Relaxed structures: amorphous SiO2/HfO2 with an oxide layer of 50% Tb and 50% Tl

Each slab has the added oxide between SiO2 below and HfO2 above. Learned potentials melted, quenched and relaxed it. DFT then relaxed only its middle, for up to 12 steps.

A slab (Hf24O104Si24Tb4Tl4), relaxed in r2SCAN:
160
Lattice="10.5 0 0 0 10.5 0 0 0 29" pbc="T T F"
O 4.412 6.795 5.083
O 7.144 5.593 5.184
O 6.762 8.245 5.223
O 9.366 8.758 5.231
O 7.743 0.365 5.417
O 1.712 7.989 5.413
O 1.966 5.513 5.619
Si 6.051 6.814 5.598
O 9.973 4.476 5.666
Si 2.872 6.86 5.804
Si 7.913 9.271 5.812
O 7.751 3.126 5.962
Si 8.308 4.665 5.988
O 5.55 1.588 6.093
Si 0.274 8.526 6.051
Si 7.18 1.645 6.292
Si 0.908 4.649 6.525
O 0.64 10.018 6.542
O 3.124 0.401 6.644
O 1.903 3.441 7.048
Si 4.538 0.977 7.211
O 5.881 6.712 7.21
O 10.245 7.582 7.251
O 8.402 5.485 7.385
O 3.268 7.054 7.381
Si 1.796 0.036 7.513
O 7.734 9.245 7.46
O 4.245 4.676 7.586
O 7.498 1.3 7.87
O 0.429 5.288 7.957
Si 4.544 6.226 7.968
Si 9.655 6.299 8.036
Si 3.195 3.532 8.06
O 5.365 10.351 8.061
O 4.045 2.17 8.169
O 1.057 1.199 8.408
Si 6.973 10.341 8.419
O 2.264 9.379 8.559
O 2.645 4.084 9.486
O 4.734 6.488 9.542
O 9.324 6.822 9.517
O 7.165 10.057 9.947
Si 0.995 0.989 10.077
Si 2.428 8.954 10.088
O 2.293 7.341 10.404
O 4.009 8.927 10.588
O 10.042 1.31 10.656
Tl 6.713 3.866 10.701
Si 3.938 7.27 10.733
O 2.03 1.999 10.783
O 1.429 10.042 10.75
Si 1.993 3.615 10.891
Si 9.151 6.96 11.134
O 0.509 4.164 11.223
O 7.926 8.028 11.399
Si 7.419 9.564 11.456
O 8.698 5.416 11.572
O 10.364 7.441 12.042
O 8.337 0.203 12.118
O 2.984 3.985 12.09
O 4.399 6.599 12.09
Si 9.487 1.338 12.211
Si 9.775 4.367 12.311
O 8.979 2.91 12.357
O 6.143 9.653 12.427
O 5.889 4.298 12.996
Hf 3.936 5.096 13.306
O 6.016 1.669 13.445
O 10.341 0.864 13.468
Tl 2.605 0.644 13.612
O 10.197 5.014 13.693
Si 6.116 0.048 13.804
Tb 0.58 7.029 14.038
Si 5.956 3.138 14.13
O 2.582 6.095 14.231
Tl 7.226 6.861 14.56
O 4.786 10.085 14.557
O 4.497 3.455 14.89
O 7.345 10.301 14.853
O 1.274 9.077 15.106
O 7.144 3.422 15.165
Tb 9.644 10.096 15.211
O 9.348 7.795 15.407
O 0.553 0.968 16.326
O 2.001 3.29 16.373
O 3.315 0.822 16.541
O 9.747 3.257 16.643
Tb 5.489 10.111 16.635
Tl 2.595 6.055 16.685
Si 0.673 2.505 16.846
Hf 3.929 2.756 16.84
Hf 1.96 9.837 16.844
Hf 7.925 3.889 16.892
O 7.919 5.819 16.997
O 3.636 8.644 17.21
O 5.761 1.852 17.254
Hf 9.046 7.472 17.497
O 7.346 8.912 17.485
O 10.448 9.115 17.573
O 4.67 4.486 17.901
O 0.074 6.191 18.134
O 0.822 2.382 18.467
O 7.633 3.098 18.706
O 5.266 9.886 18.824
O 3.718 2.141 18.955
O 2.035 9.714 18.976
Hf 3.768 8.705 19.247
O 8.79 0.165 19.348
Hf 5.782 2.31 19.303
O 2.955 6.819 19.293
O 8.759 8.082 19.453
Hf 7.189 9.398 19.459
Hf 10.479 9.451 19.618
Hf 4.548 5.526 19.689
Hf 1.141 5.875 19.739
Tb 9.373 2.251 19.791
Hf 2.098 2.552 20.017
O 2.798 4.443 19.997
O 5.453 7.484 20.058
O 0.647 0.834 20.417
O 6.423 0.803 20.365
O 0.419 3.982 20.366
O 5.701 4.041 20.379
O 0.682 7.685 20.405
O 4.381 2.38 22
O 9.635 2.378 21.976
O 4.38 5.879 21.998
O 9.634 5.877 21.976
O 4.38 9.378 21.999
O 9.633 9.377 21.976
O 1.663 2.372 22.185
O 6.908 2.381 22.183
O 1.662 5.873 22.182
O 6.907 5.878 22.184
O 1.663 9.374 22.185
O 6.905 9.379 22.186
Hf 0.549 0.623 22.463
Hf 5.793 0.63 22.481
Hf 0.548 4.123 22.461
Hf 5.793 4.128 22.482
Hf 0.548 7.624 22.461
Hf 5.793 7.627 22.481
Hf 3.128 2.372 23.583
Hf 8.385 2.378 23.563
Hf 3.127 5.873 23.58
Hf 8.385 5.877 23.563
Hf 3.128 9.373 23.582
Hf 8.384 9.377 23.563
O 9.676 0.627 23.931
O 9.679 4.125 23.931
O 9.678 7.628 23.93
O 1.98 0.622 24.003
O 4.423 0.626 23.955
O 7.237 0.631 23.998
O 1.98 4.123 23.998
O 4.424 4.126 23.957
O 7.239 4.13 23.999
O 1.98 7.622 23.999
O 4.424 7.624 23.956
O 7.238 7.627 23.997

A slab (Hf24O104Si24Tb4Tl4), relaxed in r2SCAN:
160
Lattice="10.5 0 0 0 10.5 0 0 0 29" pbc="T T F"
O 4.008 6.889 5.141
O 0.987 2.714 5.278
O 1.86 5.415 5.267
O 1.375 8.033 5.324
O 0.278 0.039 5.471
O 5.607 4.732 5.511
O 6.736 7.254 5.525
Si 2.464 6.873 5.737
O 9.162 8.438 5.678
Si 5.41 6.345 5.835
O 5.872 1.86 5.862
Si 0.933 4.253 5.9
O 9.908 4.815 6.005
Si 0.179 8.973 5.977
Si 1.073 1.298 6.13
O 6.916 9.828 6.124
Si 6.163 3.413 6.328
O 7.766 3.491 6.347
Si 7.649 8.38 6.316
O 2.594 0.757 6.351
Si 6.219 0.589 6.859
Si 8.824 4.387 7.146
O 1.383 4.031 7.429
O 5.21 6.527 7.433
O 2.664 7.051 7.357
O 4.829 0.07 7.554
O 0.377 8.959 7.576
O 0.527 1.597 7.66
Si 3.307 0.58 7.806
O 5.564 3.476 7.829
O 8.032 5.595 7.826
O 7.77 8.082 7.926
O 7.292 1.156 7.971
Si 3.836 6.4 8.284
O 3.392 2.081 8.429
Si 0.557 3.048 8.408
O 9.531 3.603 8.386
O 3.46 4.846 8.407
Si 4.21 3.451 8.692
O 2.446 10.055 8.769
Si 7.965 6.834 8.885
Si 1.012 9.4 8.973
O 0.073 0.048 9.54
Si 7.142 1.387 9.588
O 4.181 6.766 9.824
O 6.759 6.858 9.938
O 9.236 6.988 9.872
O 1 2.997 9.95
O 7.103 2.995 9.971
O 1.03 8.184 10.063
O 5.776 0.744 10.219
O 4.499 3.464 10.284
O 8.336 0.797 10.458
Si 5.467 6.56 10.842
Si 9.776 0.256 10.893
Si 10.189 7.816 10.948
Si 5.951 3.476 10.989
O 6.087 5.047 11.439
O 9.6 9.25 11.503
Si 0.522 2.914 11.553
Si 5.365 0.702 11.833
O 0.061 1.323 11.812
O 9.746 3.849 11.83
O 5.061 7.4 12.095
O 3.834 0.886 12.224
O 5.853 2.4 12.213
O 10.362 6.822 12.166
Tb 8.535 5.487 12.424
O 1.787 3.258 12.49
Tl 2.36 6.22 12.495
O 6.118 10.033 12.615
Tb 3.718 2.787 13.314
O 7.481 7.476 13.42
Tl 8.272 0.318 13.747
Hf 5.511 8.223 13.929
O 7.492 4.8 14.193
O 3.716 7.448 14.453
Tl 2.315 9.903 14.492
O 4.789 4.51 14.723
O 6.375 2.472 14.994
O 5.008 9.833 15.032
Si 6.347 4.103 15.121
O 9.939 6.048 15.067
O 3.573 1.684 15.155
Hf 8.286 7.151 15.186
O 9.033 8.954 15.301
O 6.151 7.091 15.716
Hf 5.526 0.938 16.045
Tl 9.112 2.622 15.993
O 2.092 4.369 16.035
Tb 3.782 6.058 16.098
O 7.354 0.257 16.327
O 1.275 1.208 16.52
Hf 0.542 5.517 16.611
Hf 2.691 2.555 16.717
O 6.772 4.517 16.669
Hf 8.759 9.541 17.195
O 4.692 2.629 17.29
O 8.308 7.489 17.315
O 1.75 6.768 17.471
Hf 6.541 6.523 17.738
O 0.235 9.189 17.666
O 9.94 4.487 17.796
O 9.415 0.962 17.905
O 4.983 0.221 17.966
O 4.789 5.471 18.03
Hf 0.862 0.518 18.404
O 5.628 8.127 18.397
Hf 5.796 3.708 18.601
O 2.331 2.045 18.694
Si 5.846 9.631 18.852
O 7.431 9.998 18.96
O 7.5 2.722 19.069
O 7.247 5.322 19.198
Tb 1.05 8.007 19.348
O 2.349 9.966 19.333
Hf 9.104 4.591 19.629
Hf 3.74 0.979 19.68
Hf 8.584 1.167 19.74
O 10.235 6.228 20.045
O 4.852 2.688 20.064
O 9.934 2.745 20.108
O 10.184 10.164 20.059
O 5.065 9.952 20.218
O 3.589 1.069 21.78
O 8.839 1.072 21.769
O 3.589 4.568 21.78
O 8.843 4.574 21.766
O 3.585 8.075 21.781
O 8.839 8.082 21.766
O 0.871 1.073 21.972
O 6.117 1.07 21.974
O 0.871 4.57 21.968
O 6.117 4.573 21.966
O 0.868 8.074 21.973
O 6.115 8.073 21.967
Hf 10.258 6.322 22.249
Hf 5.003 2.821 22.26
Hf 10.256 2.821 22.251
Hf 5.002 6.322 22.261
Hf 5 9.821 22.263
Hf 10.254 9.825 22.254
Hf 2.34 1.069 23.366
Hf 7.594 1.071 23.357
Hf 2.34 4.567 23.364
Hf 7.593 4.573 23.351
Hf 2.338 8.071 23.367
Hf 7.592 8.073 23.352
O 3.637 2.817 23.736
O 8.887 2.823 23.722
O 3.637 6.32 23.736
O 8.89 6.325 23.719
O 3.636 9.82 23.742
O 8.888 9.825 23.729
O 1.192 2.822 23.787
O 6.448 2.825 23.782
O 1.195 6.319 23.782
O 6.449 6.324 23.78
O 1.193 9.823 23.787
O 6.447 9.82 23.785

A slab (Hf24O104Si24Tb4Tl4), relaxed in r2SCAN:
160
Lattice="10.5 0 0 0 10.5 0 0 0 29" pbc="T T F"
O 7.545 0.778 5.188
O 10.329 0.141 5.304
O 1.851 8.677 5.416
O 4.796 1.503 5.532
O 2.401 5.958 5.633
O 2.276 0.732 5.682
O 6.737 3.185 5.7
Si 8.825 0.057 5.916
Si 6.364 1.635 5.945
O 4.416 7.71 5.917
O 8.548 8.969 5.911
Si 1.202 10.078 6.009
O 6.147 5.694 6.112
Si 2.773 7.508 6.069
O 2.776 3.269 6.192
Si 3.366 1.736 6.298
O 0.393 4.509 6.648
Si 2.027 4.667 6.601
Si 6.69 4.343 6.812
O 9.346 6.672 6.852
Si 5.548 6.995 6.873
Si 8.456 7.984 7.177
O 8.913 0.657 7.448
O 8.212 4.478 7.355
O 6.854 7.806 7.385
O 6.475 1.238 7.527
Si 9.656 5.201 7.463
O 0.888 9.844 7.599
O 2.497 7.604 7.668
O 3.584 1.217 7.814
O 5.593 3.934 7.954
O 2.55 5.073 8.089
O 4.798 6.534 8.233
Si 7.773 1.135 8.51
O 9.142 8.653 8.481
Si 3.217 6.475 8.579
Si 0.05 9.358 8.902
O 10.115 5.268 9.011
Si 4.223 0.795 9.242
O 8.323 2.439 9.301
O 5.014 9.888 9.265
O 0.799 8.049 9.428
Si 5.397 3.594 9.537
O 7.486 0.049 9.657
O 5.207 1.999 9.759
O 4.067 4.28 10.135
O 2.843 6.797 10.143
O 6.771 7.949 10.094
Si 6.348 9.452 10.155
O 10.382 10.264 10.245
O 3.041 0.634 10.362
O 6.693 4.079 10.412
Si 0.1 4.936 10.486
O 1.421 4.005 10.585
Si 8.049 3.208 10.717
Si 1.464 7.45 10.728
O 9.305 4.193 11.124
Si 2.909 4.055 11.253
O 0.467 6.289 11.306
O 6.132 9.903 11.737
O 1.478 8.697 11.796
Si 0.406 9.965 11.778
Si 2.76 1.092 11.896
Tl 7.276 6.67 11.904
O 7.95 2.292 12.013
O 3.089 2.658 12.03
O 1.159 0.854 12.184
O 3.028 5.163 12.384
O 4.728 7.188 12.478
Tb 7.772 0.374 12.928
O 9.738 9.759 12.885
O 3.485 0.342 13.1
Si 4.179 5.901 13.273
Tb 4.793 9.163 13.334
Tl 10.066 3.17 13.587
O 5.417 5.025 13.848
O 6.411 10.126 14.452
O 3.354 6.265 14.638
O 8.791 1.27 14.814
Tl 2.318 1.475 15.242
O 1.32 8.442 15.302
Tb 10.065 9.601 15.326
O 4.905 8.158 15.496
O 8.32 8.474 15.787
O 3.711 3.339 15.876
Tb 5.075 5.237 15.958
Tl 8.943 5.825 16.143
Hf 2.929 7.664 16.068
Hf 6.548 9.141 16.207
Hf 8.444 1.782 16.718
O 6.78 0.507 17.067
O 9.878 0.536 17.16
O 9.511 3.361 17.212
Si 4.152 2.839 17.327
O 3.348 6.075 17.302
O 5.718 3.373 17.385
O 3.209 9.088 17.403
O 6.637 6.032 17.528
O 3.662 1.325 17.698
O 10.298 5.762 18.21
O 6.527 8.833 18.303
O 0.014 8.867 18.424
O 3.326 3.565 18.569
O 7.836 1.985 18.778
Hf 10.25 3.898 19.042
Hf 10.351 0.216 19.087
Hf 6.622 0.279 19.118
O 0.918 2.081 19.164
Hf 3.235 5.623 19.236
Hf 6.576 7.029 19.205
Hf 6.597 3.508 19.319
Hf 3.262 8.798 19.294
O 4.553 7.286 19.523
Hf 10.34 7.264 19.5
Hf 3.106 1.73 19.614
O 1.948 7.258 19.556
O 5.299 2.003 19.696
O 8.431 4.413 19.837
O 8.416 7.195 19.843
O 1.827 10.34 19.839
O 1.459 4.745 19.919
O 5.189 4.928 19.86
O 4.74 10.14 19.869
O 8.507 10.292 19.864
O 3.249 3.405 21.489
O 6.752 3.407 21.487
O 10.248 3.405 21.491
O 3.25 8.655 21.484
O 6.76 8.657 21.484
O 10.241 8.657 21.484
O 3.25 0.68 21.68
O 6.751 0.683 21.675
O 10.248 0.684 21.678
O 3.248 5.93 21.681
O 6.749 5.933 21.676
O 10.247 5.931 21.68
Hf 1.496 4.816 21.974
Hf 4.999 4.817 21.971
Hf 8.497 4.814 21.971
Hf 1.497 10.069 21.967
Hf 5.002 10.068 21.965
Hf 8.499 10.065 21.969
Hf 10.248 2.15 23.073
Hf 3.25 2.152 23.07
Hf 6.751 2.15 23.069
Hf 3.249 7.403 23.067
Hf 6.751 7.403 23.067
Hf 10.246 7.404 23.068
O 1.499 3.445 23.447
O 5.001 3.445 23.442
O 8.495 3.442 23.445
O 1.495 8.696 23.435
O 5.002 8.695 23.436
O 8.5 8.694 23.447
O 1.499 1.004 23.495
O 5 1.003 23.494
O 8.499 0.999 23.496
O 1.497 6.256 23.496
O 4.999 6.255 23.494
O 8.496 6.251 23.496

A slab (Hf24O104Si24Tb4Tl4), relaxed in r2SCAN:
160
Lattice="10.5 0 0 0 10.5 0 0 0 29" pbc="T T F"
O 3.939 5.173 5.231
O 6.318 6.711 5.208
O 8.316 8.392 5.387
O 9.181 1.003 5.529
O 1.421 1.264 5.462
O 1.202 4.577 5.527
O 3.978 0.631 5.663
O 8.992 4.563 5.725
O 10.44 6.802 5.735
O 5.67 9.144 5.695
O 0.269 9.429 5.663
O 6.534 1.057 5.887
Si 5.37 5.598 5.9
Si 0.126 0.5 6.046
Si 6.825 8.054 5.97
O 6.305 4.277 6.057
Si 2.709 4.539 6.119
Si 9.786 8.22 6.093
Si 10.389 5.257 6.208
Si 5.329 0.082 6.338
Si 2.78 1.459 6.332
O 3.137 3.019 6.416
Si 7.97 1.132 6.61
Si 7.769 4.099 6.715
O 8.038 2.604 7.245
O 4.993 6.322 7.301
O 2.613 5.385 7.503
O 7.034 8.044 7.599
O 0.086 0.824 7.658
O 9.595 8.329 7.709
O 8.042 10.459 7.722
O 2.591 0.856 7.832
O 10.423 5.112 7.842
O 5.168 0.045 7.961
O 7.86 4.992 8.065
Si 3.793 6.082 8.344
Si 8.206 8.943 8.287
Si 1.27 0.757 8.759
Si 9.235 4.966 8.934
O 3.358 7.569 8.914
O 1.524 9.708 9.336
Si 4.912 0.664 9.413
O 4.382 2.227 9.398
O 4.202 4.99 9.509
O 9.433 3.509 9.615
Si 2.838 8.869 9.83
O 7.994 9.15 9.844
O 0.926 1.802 9.912
O 3.97 10.03 10.103
O 6.327 0.752 10.157
O 9.359 6.014 10.183
Si 4.625 3.592 10.254
O 8.941 1.054 10.427
Si 7.7 0.067 10.614
Si 9.976 2.317 10.567
O 6.159 3.756 10.855
O 2.603 8.174 11.248
Tl 5.451 6.829 11.641
O 4.009 3.411 11.78
Si 9.531 6.434 11.774
O 8.596 7.744 11.907
O 10.161 2.686 12.091
O 7.448 10.099 12.139
O 0.592 6.798 12.158
Si 5.601 3.431 12.415
Si 2.085 7.363 12.545
O 9.017 5.403 12.909
O 3.079 6.156 12.928
Si 8.237 8.929 12.947
O 6.006 2.121 13.183
O 5.761 4.758 13.347
Tl 0.686 4.08 13.582
O 2.243 8.461 13.744
O 9.516 9.549 13.669
Tl 8.399 1.68 13.919
Tl 3.541 1.399 14.131
O 7.26 8.307 14.098
Tb 7.587 5.382 14.663
Tb 3.965 5.312 14.797
Si 2.226 8.415 15.383
O 5.752 6.256 15.468
Tb 9.288 8.729 15.659
O 3.417 3.455 15.838
O 0.748 8.021 15.804
O 8.201 3.738 15.93
O 3.22 7.186 15.937
Tb 5.968 8.271 15.933
O 2.875 9.837 15.911
O 8.185 6.925 16.27
O 7.53 9.795 16.681
O 1.933 1.635 17.684
O 4.626 8.728 17.747
O 4.454 1.488 17.808
O 9.739 1.552 17.765
Hf 3.197 3.306 17.76
Hf 8.646 3.36 17.77
O 2.005 5.079 17.777
O 4.499 5.207 17.822
O 9.866 5.074 17.855
Hf 3.01 10.389 17.93
O 2.021 8.562 18.032
O 9.497 8.636 18.049
Hf 3.033 6.788 18.084
Hf 8.557 6.6 18.209
Hf 8.374 0.089 18.295
O 7.278 1.948 18.424
O 7.42 4.784 18.625
O 6.761 7.17 18.942
Hf 5.609 1.493 19.4
Hf 0.61 1.657 19.359
Hf 0.672 4.987 19.42
Hf 5.661 5.257 19.375
Hf 0.536 8.606 19.43
Hf 5.559 8.67 19.482
O 6.835 10.211 19.525
O 1.635 10.406 19.533
O 1.835 3.309 19.577
O 1.647 6.786 19.64
O 9.725 3.323 19.829
O 4.755 3.375 19.75
O 9.642 6.832 19.917
O 4.35 6.899 19.858
O 4.29 10.357 19.858
O 9.65 10.411 19.917
O 0.32 1.603 21.542
O 5.57 1.603 21.545
O 0.321 5.112 21.54
O 5.571 5.109 21.544
O 0.322 8.61 21.541
O 5.571 8.609 21.544
O 3.043 1.613 21.738
O 8.292 1.614 21.738
O 3.043 5.112 21.739
O 8.292 5.113 21.736
O 3.043 8.612 21.737
O 8.294 8.611 21.738
Hf 4.157 3.363 22.031
Hf 9.406 3.364 22.027
Hf 4.158 6.863 22.028
Hf 9.409 6.862 22.025
Hf 4.159 10.362 22.027
Hf 9.409 10.363 22.025
Hf 1.573 1.609 23.127
Hf 6.823 1.61 23.129
Hf 1.572 5.111 23.126
Hf 6.823 5.111 23.129
Hf 1.572 8.611 23.127
Hf 6.824 8.611 23.128
O 0.28 3.363 23.496
O 5.53 3.361 23.502
O 0.279 6.864 23.498
O 5.53 6.865 23.5
O 0.279 10.362 23.498
O 5.53 10.363 23.5
O 2.72 3.361 23.554
O 7.971 3.363 23.554
O 2.72 6.861 23.552
O 7.972 6.86 23.553
O 2.72 10.361 23.551
O 7.971 10.361 23.551

A slab (Hf24O104Si24Tb4Tl4), relaxed in r2SCAN:
160
Lattice="10.5 0 0 0 10.5 0 0 0 29" pbc="T T F"
O 1.486 5.811 5.076
O 2.027 2.975 5.332
O 1.448 0.438 5.369
O 0.643 8.482 5.432
O 3.98 1.221 5.747
O 9.312 0.175 5.75
O 10.128 4.132 5.828
Si 1.259 4.335 5.789
O 6.756 0.891 5.912
Si 1.515 7.2 5.985
O 5.111 9.277 5.993
Si 0.287 9.986 5.992
Si 2.407 1.551 6.065
O 3.102 7.544 6.198
Si 5.26 0.381 6.318
Si 8.188 0.898 6.724
Si 4.492 8.036 6.876
O 7.865 5.227 7.005
O 8.543 2.497 7.051
Si 9.067 4.085 7.084
O 5.612 6.841 7.072
O 1.867 4.511 7.292
O 0.76 6.857 7.391
O 0.387 9.993 7.615
O 2.063 1.444 7.696
O 5.217 0.581 7.918
Si 6.961 6.324 7.871
O 8.077 10.421 8.07
Si 0.943 5.465 8.212
O 10.018 4.666 8.335
O 7.754 7.709 8.303
O 4.125 8.691 8.333
Si 0.948 0.635 8.616
O 10.297 1.75 8.971
Si 7.747 9.152 9.038
Si 4.861 9.972 9.026
O 6.477 5.536 9.188
O 8.076 3.464 9.546
O 6.266 9.351 9.625
O 1.548 5.44 9.704
Tl 4.152 2.873 9.838
Si 9.355 2.561 10.023
O 1.484 10.469 9.963
O 4.249 0.171 10.31
Si 7.098 4.547 10.342
O 8.759 9.06 10.294
O 10.324 3.564 10.846
O 8.65 1.411 10.914
Si 0.927 4.718 11.032
O 5.935 3.896 11.174
O 8.1 5.528 11.211
Si 1.479 10.384 11.607
O 0.228 5.958 11.814
O 2.123 4.016 11.866
Si 9.122 9.122 11.865
Tl 4.367 6.667 12.017
O 0.144 9.557 12.025
O 1.327 1.435 12.127
Si 9.165 6.077 12.262
O 2.662 9.63 12.331
Si 7.959 1.276 12.365
O 6.371 1.43 12.537
Tb 4.688 10.275 12.508
O 8.887 7.65 12.551
O 8.258 10.203 12.736
Si 2.15 2.651 12.831
O 3.717 2.218 12.857
O 8.682 2.451 13.236
O 5.371 8.371 13.281
O 9.176 5.127 13.61
O 6.753 4.204 13.848
Hf 5.395 2.736 13.921
Si 8.273 3.796 14.108
O 1.47 3.054 14.229
O 4.918 0.66 14.796
O 4.352 3.842 15.244
Tl 10.327 1.111 15.277
Tb 0.456 4.642 15.288
Tl 9.944 8.178 15.345
O 6.801 2.147 15.398
Tb 5.921 7.95 15.359
O 8.979 3.555 15.537
Si 6.179 0.709 15.809
O 1.45 6.466 15.839
O 7.124 9.894 15.8
O 7.589 6.748 15.862
O 4.304 6.457 16.066
Si 4.608 4.914 16.396
O 0.845 4.011 17.292
O 6.006 4.773 17.253
O 6.082 0.914 17.444
Tb 7.655 3.011 17.503
Hf 2.376 6.836 17.495
O 1.114 8.513 17.598
O 8.794 1.048 17.683
O 1.05 1.179 17.724
O 3.525 4.62 17.659
O 6.294 8.242 17.697
O 3.624 8.488 17.702
O 8.796 4.888 17.792
Hf 7.653 6.554 17.849
O 8.895 8.256 17.787
O 3.537 1.251 17.87
Hf 7.574 9.893 18.066
Hf 2.236 2.863 18.199
Hf 2.307 10.064 18.252
O 0.944 6.363 18.937
O 6.096 2.983 19.193
Hf 10.199 4.694 19.216
Hf 10.316 8.177 19.25
Hf 5.02 1.25 19.266
Hf 10.129 1.224 19.262
Hf 4.992 4.732 19.292
Hf 4.974 8.181 19.262
O 6.207 6.366 19.36
O 6.175 10.015 19.53
O 8.91 2.949 19.62
O 3.678 6.51 19.603
O 0.928 2.968 19.66
O 8.998 6.518 19.728
O 0.9 9.977 19.655
O 8.886 9.958 19.707
O 3.628 3.037 19.751
O 3.655 9.964 19.77
O 4.804 1.227 21.38
O 10.051 1.236 21.368
O 4.808 4.729 21.377
O 10.053 4.734 21.371
O 4.808 8.221 21.383
O 10.055 8.23 21.372
O 2.277 1.222 21.564
O 7.524 1.237 21.571
O 2.278 4.721 21.565
O 7.526 4.739 21.576
O 2.282 8.22 21.57
O 7.526 8.233 21.575
Hf 3.394 2.973 21.857
Hf 8.639 2.986 21.856
Hf 3.396 6.47 21.86
Hf 8.641 6.485 21.86
Hf 3.394 9.973 21.862
Hf 8.639 9.986 21.855
Hf 0.804 1.224 22.951
Hf 6.055 1.232 22.965
Hf 0.805 4.722 22.955
Hf 6.055 4.732 22.967
Hf 0.806 8.222 22.956
Hf 6.057 8.229 22.969
O 4.761 2.981 23.334
O 10.011 2.982 23.328
O 4.758 6.473 23.342
O 10.009 6.48 23.333
O 4.758 9.979 23.341
O 10.008 9.985 23.326
O 1.953 2.97 23.378
O 7.204 2.983 23.387
O 1.95 6.469 23.379
O 7.203 6.485 23.393
O 1.949 9.972 23.379
O 7.201 9.983 23.384

A slab (Hf24O104Si24Tb4Tl4), relaxed in r2SCAN:
160
Lattice="10.5 0 0 0 10.5 0 0 0 29" pbc="T T F"
O 1.109 0.936 5.136
O 3.78 10.468 5.057
O 9.047 0.356 5.346
O 6.567 9.819 5.316
O 8.426 7.992 5.474
Si 2.573 0.771 5.816
Si 8.095 9.594 5.848
Si 10.237 1.318 5.971
O 10.096 2.97 5.981
O 6.473 6.124 5.973
Si 5.128 10.182 5.981
O 3.135 2.263 6.155
O 8.878 5.301 6.22
Si 7.968 6.648 6.33
O 5.051 3.951 6.5
O 5.435 1.147 6.663
Si 9.962 4.317 6.943
O 4.681 8.892 6.866
Si 4.541 2.48 6.951
Si 5.628 5.337 7.123
O 0.673 5.413 7.222
O 2.347 10.496 7.252
O 10.433 0.871 7.525
O 8.275 9.634 7.461
O 2.32 7.533 7.641
O 4.578 6.407 7.731
O 7.896 7.128 7.899
Si 3.906 7.888 7.88
Si 0.96 6.769 8.116
O 10.276 7.886 8.104
O 6.603 4.826 8.322
Si 1.273 0.52 8.356
O 9.624 3.639 8.39
Si 8.754 8.41 8.412
O 4.354 2.448 8.557
O 1.855 1.851 9.045
Tl 7.091 1.108 9.274
O 4.3 8.505 9.307
O 0.891 9.982 9.519
O 1.203 6.259 9.618
Si 3.194 2.461 9.709
Si 6.758 5.263 9.932
O 8.955 8.896 9.941
Si 9.282 3.902 9.952
O 8.392 5.28 10.11
O 5.941 6.631 10.236
O 2.779 3.926 10.274
O 8.507 2.644 10.526
Si 10.405 9.326 10.634
Si 4.739 7.68 10.662
O 0.148 3.924 10.788
O 3.574 1.553 11.034
Si 1.727 6.842 11.04
O 6.242 4.219 11.09
O 3.314 7.002 11.054
O 0.766 8.12 11.31
Si 1.597 4.146 11.402
O 7.231 0.354 11.496
O 5.198 8.628 11.815
O 10.009 10.371 11.799
O 1.535 5.611 12.087
Tb 5.439 0.141 12.522
Si 2.761 1.648 12.52
Tb 8.453 1.761 12.498
O 1.873 3.009 12.52
O 1.851 0.336 12.697
Si 6.356 3.998 12.727
O 6.337 2.4 13.108
Tl 8.075 8.063 13.095
Si 0.337 0.023 13.286
O 7.925 4.315 13.32
O 5.222 4.76 13.541
O 3.88 1.611 13.627
O 10.158 1.36 13.866
O 0.171 9.194 14.105
O 6.445 9.786 14.179
Si 7.943 4.819 14.952
O 7.458 6.365 14.952
Tb 5.094 2.653 15.244
Tl 1.064 3.165 15.362
Tb 5.319 5.971 15.492
O 6.753 4.024 15.724
O 9.285 4.479 15.794
Tl 1.218 8.09 15.841
O 3.935 4.271 16.081
Hf 6.04 9.789 16.068
O 4.645 0.652 16.189
O 4.845 8.029 16.203
O 7.706 0.386 16.573
O 0.295 9.893 17.617
O 0.356 5.718 17.749
O 2.635 2.439 17.811
O 10.123 2.488 17.822
O 5.452 5.902 17.808
Hf 9.212 0.567 17.866
O 5.25 2.549 17.891
Hf 9.367 4.481 17.89
O 2.933 9.557 17.904
O 2.962 6.064 17.977
Hf 3.856 4.22 18.102
O 5.503 9.539 18.119
Hf 3.906 0.821 18.193
O 8.339 6.362 18.243
Hf 4.008 7.808 18.173
O 8.404 9.112 18.362
O 7.634 4.091 19.041
Si 8.807 7.698 19.034
O 7.694 0.942 19.314
Hf 1.338 9.613 19.33
Hf 1.149 2.481 19.365
Hf 6.537 5.921 19.439
Hf 1.411 5.973 19.387
Hf 6.441 2.541 19.477
O 2.388 4.175 19.6
O 2.316 7.823 19.586
Hf 6.736 9.637 19.59
O 2.401 0.808 19.68
O 10.341 0.715 19.842
O 10.333 4.235 19.831
O 10.255 7.71 19.755
O 5.151 0.791 19.908
O 5.163 4.279 19.891
O 5.113 7.62 19.858
O 7.598 7.709 20.132
O 0.976 2.49 21.536
O 6.229 2.491 21.542
O 0.979 5.986 21.534
O 6.229 5.992 21.542
O 0.978 9.488 21.536
O 6.232 9.487 21.54
O 3.704 2.493 21.738
O 8.949 2.491 21.73
O 3.702 5.994 21.736
O 8.952 5.994 21.729
O 3.701 9.495 21.738
O 8.953 9.491 21.73
Hf 4.817 0.743 22.029
Hf 10.067 0.743 22.018
Hf 4.818 4.245 22.027
Hf 10.066 4.242 22.016
Hf 4.816 7.745 22.028
Hf 10.068 7.742 22.017
Hf 2.23 2.492 23.122
Hf 7.483 2.49 23.124
Hf 2.23 5.99 23.122
Hf 7.485 5.992 23.123
Hf 2.228 9.491 23.124
Hf 7.486 9.489 23.124
O 0.937 0.742 23.491
O 6.191 0.741 23.499
O 8.633 0.741 23.545
O 0.937 4.243 23.49
O 6.19 4.245 23.499
O 8.631 4.242 23.542
O 0.936 7.742 23.491
O 6.19 7.747 23.498
O 8.633 7.74 23.547
O 3.377 0.743 23.553
O 3.378 4.242 23.55
O 3.376 7.742 23.551
